Relaxed structures: P63/m Si3N4(10-10) on Pnma K2SO4(001)

2 cells of Si3N4(10-10) on 1 of K2SO4(001), with [0001] along [010]; the film is strained by −2.2% and −2.9% in the plane and +2.0% along its normal. The learned potential PET-MAD placed the film on the substrate, for up to three pairs of terminations. DFT then relaxed up to 6 Å on each side of the interface, with the rest of the substrate held and the rest of the film rigid, and the same atoms of each slab alone.

The interface (16 K, 48 N, 32 O, 8 S and 36 Si atoms), relaxed in r2SCAN+rVV10:
140
Lattice="5.6761 0 0 0 7.3753 0 0 0 53.76" pbc="T T F"
K 1.416 7.102 7.403
O 3.039 5.116 7.835
O 5.466 5.112 7.837
O 4.255 7.163 8.344
K 4.254 2.576 8.477
S 4.253 5.678 8.466
O 1.417 2.078 8.635
O 4.251 5.277 9.907
S 1.418 1.684 10.067
O 1.42 0.212 10.203
K 1.415 4.898 10.191
O 0.209 2.248 10.726
O 2.625 2.251 10.725
K 4.256 0.11 11.311
K 4.256 3.792 12.274
O 0.211 5.925 12.805
O 2.627 5.925 12.805
K 1.419 1.252 13.387
O 1.419 3.933 13.45
S 1.419 5.407 13.488
O 4.257 1.478 13.676
O 1.419 5.897 14.889
S 4.257 1.969 15.077
O 4.257 3.442 15.115
K 4.257 6.123 15.178
O 3.049 1.45 15.76
O 5.465 1.45 15.76
K 1.419 3.598 16.285
K 1.419 7.286 17.241
O 3.049 5.138 17.766
O 5.465 5.138 17.766
K 4.257 2.436 18.348
S 4.257 5.656 18.449
O 4.257 7.13 18.411
O 1.419 2.209 18.637
O 4.257 5.166 19.85
S 1.419 1.719 20.038
O 1.419 0.246 20.076
K 1.419 4.94 20.139
O 0.211 2.238 20.721
O 2.627 2.238 20.721
K 4.312 0.05 21.234
K 4.288 3.751 22.269
O 2.643 5.813 22.385
O 0.25 5.814 22.703
S 1.553 5.46 23.319
K 1.435 1.297 23.377
O 1.596 3.999 23.6
O 4.232 1.153 24.007
O 1.723 6.237 24.571
O 4.457 3.296 25.098
S 4.253 1.874 25.267
O 2.949 1.568 26.012
O 5.38 1.297 26.118
K 5.254 5.828 26.082
K 2.413 4.399 26.272
Si 2.722 1.646 27.872
Si 5.532 1.649 27.902
N 1.291 2.495 28.071
N 4.123 2.495 28.186
N 1.177 5.137 28.306
N 4.039 5.135 28.298
N 2.68 0.114 28.477
N 5.521 0.119 28.524
Si 1.262 6.61 29.003
Si 4.093 6.607 29.009
Si 1.258 3.85 29.316
Si 4.103 3.859 29.328
N 2.675 3.628 30.294
N 5.525 3.617 30.296
N 1.279 6.57 30.736
N 4.11 6.564 30.738
Si 2.692 6.469 31.706
Si 5.533 6.471 31.7
Si 2.685 3.512 32.029
Si 5.526 3.511 32.032
N 1.268 2.708 32.535
N 4.106 2.708 32.531
N 2.691 5.088 32.717
N 5.53 5.089 32.714
N 2.692 0.386 32.82
N 5.529 0.387 32.817
Si 1.272 1.186 33.316
Si 4.11 1.186 33.316
Si 2.692 5.319 34.437
Si 5.53 5.319 34.437
N 1.273 1.405 35.025
N 4.111 1.405 35.025
N 1.273 6.109 34.963
N 4.112 6.109 34.963
N 2.693 3.783 35.197
N 5.531 3.783 35.197
Si 1.274 2.977 35.694
Si 4.112 2.977 35.694
Si 1.271 0.046 36.068
Si 4.109 0.046 36.068
N 2.69 7.37 37.039
N 5.528 7.37 37.039
N 1.271 2.827 37.42
N 4.109 2.827 37.42
Si 2.691 2.772 38.391
Si 5.529 2.772 38.391
Si 2.688 7.216 38.764
Si 5.526 7.216 38.764
N 1.269 6.407 39.257
N 4.107 6.407 39.257
N 2.689 1.413 39.434
N 5.527 1.413 39.434
N 2.691 4.084 39.498
N 5.529 4.084 39.498
Si 1.272 4.874 40.023
Si 4.11 4.874 40.023
Si 2.692 1.632 41.144
Si 5.53 1.632 41.144
N 1.273 2.444 41.588
N 4.111 2.444 41.588
N 1.273 5.156 41.735
N 4.111 5.156 41.735
N 2.691 0.164 42.078
N 5.529 0.164 42.078
Si 1.272 6.684 42.512
Si 4.11 6.684 42.512
Si 1.272 3.74 42.684
Si 4.11 3.74 42.684
N 2.691 3.669 43.605
N 5.529 3.669 43.605
N 1.273 6.463 44.31
N 4.111 6.463 44.31
Si 2.691 3.155 45.275
Si 5.529 3.155 45.275
Si 2.692 5.842 45.295
Si 5.53 5.842 45.295
N 1.271 2.166 45.422
N 4.109 2.166 45.422
Si 1.273 0.545 45.718
Si 4.111 0.545 45.718
N 2.685 4.507 46.187
N 5.523 4.507 46.187
N 2.692 7.29 46.323
N 5.53 7.29 46.323

The strained slab of P63/m Si3N4(10-10) alone (48 N and 36 Si atoms), relaxed in r2SCAN+rVV10:
84
Lattice="5.6761 0 0 0 7.3753 0 0 0 32" pbc="T T F"
N 1.411 2.86 6.893
N 4.248 2.86 6.893
N 1.41 5.635 7.037
N 4.248 5.635 7.037
Si 2.829 2.211 7.464
Si 5.668 2.211 7.464
N 2.829 0.6 7.789
N 5.668 0.6 7.789
Si 1.41 4.309 7.928
Si 4.249 4.309 7.928
Si 1.41 6.984 7.933
Si 4.249 6.984 7.933
N 2.829 3.705 8.916
N 5.668 3.705 8.917
N 1.41 6.513 9.623
N 4.248 6.513 9.623
Si 2.829 6.441 10.54
Si 5.668 6.441 10.54
Si 2.829 3.498 10.709
Si 5.667 3.498 10.709
N 1.41 2.641 11.155
N 4.248 2.641 11.155
N 2.829 5.025 11.498
N 5.668 5.025 11.498
N 2.829 0.356 11.65
N 5.667 0.356 11.65
Si 1.41 1.173 12.085
Si 4.248 1.173 12.085
Si 2.83 5.306 13.206
Si 5.668 5.306 13.206
N 1.412 6.095 13.732
N 4.25 6.095 13.732
N 1.411 1.391 13.795
N 4.25 1.391 13.795
N 2.831 3.77 13.967
N 5.669 3.77 13.967
Si 1.412 2.963 14.463
Si 4.25 2.963 14.463
Si 1.41 0.032 14.838
Si 4.248 0.032 14.838
N 2.828 7.357 15.809
N 5.666 7.357 15.809
N 1.41 2.814 16.19
N 4.248 2.814 16.19
Si 2.829 2.758 17.161
Si 5.667 2.758 17.161
Si 2.826 7.203 17.534
Si 5.665 7.203 17.534
N 1.407 6.394 18.027
N 4.245 6.394 18.027
N 2.828 1.399 18.204
N 5.665 1.399 18.204
N 2.829 4.071 18.268
N 5.667 4.071 18.268
Si 1.41 4.86 18.793
Si 4.248 4.86 18.793
Si 2.83 1.619 19.914
Si 5.668 1.619 19.914
N 1.411 2.431 20.358
N 4.249 2.431 20.358
N 1.411 5.142 20.505
N 4.249 5.142 20.505
N 2.829 0.15 20.848
N 5.667 0.15 20.848
Si 1.41 6.67 21.282
Si 4.248 6.67 21.282
Si 1.41 3.727 21.454
Si 4.248 3.727 21.454
N 2.829 3.656 22.375
N 5.667 3.656 22.375
N 1.411 6.45 23.08
N 4.249 6.45 23.08
Si 2.829 3.142 24.045
Si 5.667 3.142 24.045
Si 2.83 5.829 24.065
Si 5.668 5.829 24.065
N 1.409 2.153 24.192
N 4.247 2.153 24.192
Si 1.411 0.532 24.488
Si 4.249 0.532 24.488
N 2.823 4.494 24.957
N 5.661 4.494 24.957
N 2.83 7.277 25.093
N 5.668 7.277 25.093
